Relaxed structures: R-3m PdCoO2(0001) on R-3c Al2O3(0001)

3 cells of PdCoO2(0001) on 1 of Al2O3(0001), with [10-10] along [1-210]; the film is strained by −2.7% and −2.7% in the plane and +1.3% along its normal. The learned potential PET-MAD placed the film on the substrate, for up to three pairs of terminations. DFT then relaxed up to 6 Å on each side of the interface, with the rest of the substrate held and the rest of the film rigid, and the same atoms of each slab alone.

The strained slab of R-3m PdCoO2(0001) alone (6 Co, 12 O and 6 Pd atoms), relaxed in r2SCAN+rVV10:
24
Lattice="4.7491 0 0 -2.3745 4.1128 0 0 0 23.04" pbc="T T F"
Pd 3.955 1.356 6.541
Pd 1.58 2.727 6.541
Pd -0.794 4.098 6.541
O 3.957 1.361 8.609
O 1.582 2.732 8.609
O -0.792 4.103 8.609
Co 2.373 1.361 9.597
Co -0.001 2.732 9.597
Co 2.373 4.103 9.597
O 0.79 1.36 10.594
O 3.165 2.732 10.594
O 0.79 4.103 10.594
Pd 0.792 1.361 12.6
Pd 3.166 2.732 12.6
Pd 0.792 4.103 12.6
O 0.794 1.361 14.563
O 3.168 2.732 14.563
O 0.794 4.102 14.563
Co 3.96 1.36 15.582
Co 1.586 2.731 15.582
Co -0.789 4.102 15.582
O 2.378 1.359 16.481
O 0.003 2.73 16.481
O 2.378 4.101 16.481

The interface (16 Al, 6 Co, 36 O and 6 Pd atoms), relaxed in r2SCAN+rVV10:
64
Lattice="4.7491 0 0 -2.3745 4.1128 0 0 0 40.96" pbc="T T F"
Al 0.001 2.742 6.599
O 3.249 0.062 6.791
O 0.804 1.268 6.792
O 3.071 2.781 6.791
Al 2.375 1.37 7.674
Al 0 0 7.937
O 1.637 0.089 8.938
O 3.853 1.371 8.939
O 1.634 2.649 8.938
Al 0 2.741 9.813
Al 2.374 1.371 10.27
O 0.727 1.482 11.115
O -1.454 2.742 11.115
O 0.727 4.001 11.115
Al 0 0 11.953
Al 0 2.742 12.436
O 1.454 0 13.274
O -0.727 1.26 13.274
O 1.647 2.853 13.274
Al 2.374 1.371 14.112
Al 0 0 14.595
O 3.102 0.111 15.433
O 0.92 1.371 15.433
O 3.102 2.631 15.433
Al 0 2.742 16.271
Al 2.374 1.371 16.753
O -0.727 1.482 17.591
O 1.454 2.742 17.591
O -0.727 4.001 17.591
Al 0 0 18.435
Al 0 2.742 18.921
O 3.279 0.015 19.753
O 0.748 1.267 19.753
O 3.098 2.832 19.753
Al 2.375 1.371 20.779
Al 2.374 4.112 21.039
O 1.59 0.065 21.881
O 3.897 1.343 21.881
O 1.636 2.702 21.881
Al 0 2.741 22.448
O -0.001 2.74 24.294
O 2.374 1.369 24.389
O 2.373 4.111 24.385
Co 3.174 0.014 25.306
Co 0.8 1.353 25.306
Co 3.147 2.74 25.306
O -0.79 1.373 26.316
O 1.577 2.74 26.316
O -0.79 4.107 26.316
Pd 1.582 0.004 28.301
Pd 3.956 1.369 28.302
Pd 1.587 2.743 28.301
O 1.584 0.003 30.306
O -0.79 1.374 30.306
O 1.584 2.745 30.306
Co 0.001 0.003 31.297
Co 2.375 1.374 31.297
Co 0.001 2.745 31.297
O 3.168 0.003 32.266
O 0.793 1.374 32.266
O -1.581 2.745 32.266
Pd 3.186 0.008 34.356
Pd 0.811 1.379 34.356
Pd -1.563 2.75 34.356

The strained slab of R-3m PdCoO2(0001) alone (6 Co, 12 O and 6 Pd atoms), relaxed in r2SCAN+rVV10:
24
Lattice="4.7491 0 0 -2.3745 4.1128 0 0 0 23.04" pbc="T T F"
O 2.371 1.366 6.515
O -0.003 2.737 6.515
O 2.371 4.108 6.515
Co 0.788 1.366 7.423
Co 3.162 2.737 7.423
Co 0.788 4.108 7.423
O 3.954 1.366 8.446
O 1.579 2.737 8.446
O -0.795 4.108 8.446
Pd 3.955 1.366 10.427
Pd 1.58 2.736 10.427
Pd -0.794 4.107 10.427
O 3.953 1.367 12.432
O 1.579 2.737 12.432
O -0.796 4.108 12.432
Co 2.37 1.367 13.424
Co -0.005 2.737 13.424
Co 2.37 4.108 13.424
O 0.788 1.367 14.393
O 3.162 2.738 14.393
O 0.788 4.109 14.393
Pd 3.18 0.001 16.482
Pd 0.806 1.371 16.482
Pd -1.569 2.743 16.482
